Relaxed structures from a DFT study of one Sn atom on free-standing monolayer 1H-MoS2 with three empty S columns about one ring

They can include metastable forms and reference structures, such as a clean host or a free molecule. Learned potentials proposed many of the starting structures, and made any amorphous part.

A slab (Mo27S48Sn), relaxed in r2SCAN+rVV10:
76
Lattice="14.2758 8.2421 0 -14.2758 8.2421 0 0 0 17" pbc="T T F"
S 0.026 3.32 6.511
S -3.122 3.504 6.548
S 3.15 3.55 6.528
S -1.572 6.282 6.547
S 1.58 6.304 6.547
S -8.009 6.428 6.547
S -4.76 6.361 6.54
S 4.764 6.388 6.535
S 7.989 6.423 6.538
S -11.371 6.573 6.51
S -6.344 9.143 6.534
S -3.148 9.125 6.54
S -0.001 9.117 6.54
S 3.147 9.15 6.54
S 9.629 9.145 6.534
S -9.609 9.165 6.527
S 6.347 9.164 6.54
S -7.91 11.897 6.533
S -4.701 11.918 6.538
S 7.914 11.894 6.539
S -1.523 11.978 6.534
S 1.491 11.997 6.548
S 4.673 11.95 6.547
S -2.958 14.755 6.518
Mo 0.233 1.538 8.073
Mo -1.542 4.394 8.084
Mo 1.569 4.416 8.084
Mo -4.747 4.517 8.086
Mo 4.763 4.543 8.084
Mo 0.001 7.248 8.086
Mo -6.368 7.307 8.087
Mo -3.157 7.262 8.088
Mo 3.162 7.285 8.087
Mo 6.365 7.321 8.085
Mo 9.624 7.328 8.083
Mo -9.649 7.362 8.083
Mo -12.81 7.645 8.07
Mo 11.241 9.913 8.076
Mo -11.192 10.002 8.083
Mo -7.942 10.064 8.083
Mo -4.735 10.063 8.085
Mo -1.567 10.073 8.085
Mo 1.557 10.084 8.087
Mo 4.729 10.088 8.087
Mo 7.958 10.059 8.085
Mo -6.306 12.823 8.082
Mo 6.296 12.829 8.085
Mo -3.1 12.881 8.083
Mo 3.052 12.921 8.083
Mo -0.053 12.989 8.076
Mo -1.463 15.615 8.095
S 0.035 3.301 9.648
S -3.119 3.499 9.609
S 3.153 3.558 9.633
S -1.57 6.279 9.625
S 1.579 6.301 9.626
S -8.012 6.428 9.625
S -4.761 6.361 9.634
S 4.766 6.386 9.635
S 7.992 6.421 9.629
S -11.384 6.591 9.646
S -6.345 9.146 9.635
S -3.148 9.127 9.632
S -0.002 9.117 9.631
S 3.147 9.149 9.634
S 9.629 9.14 9.626
S -9.601 9.163 9.633
S 6.348 9.163 9.632
S -7.907 11.898 9.631
S -4.701 11.921 9.629
S 7.912 11.893 9.631
S -1.528 11.98 9.626
S 1.49 12.002 9.609
S 4.671 11.954 9.625
S -2.975 14.745 9.67
Sn -0.157 16.365 10.49
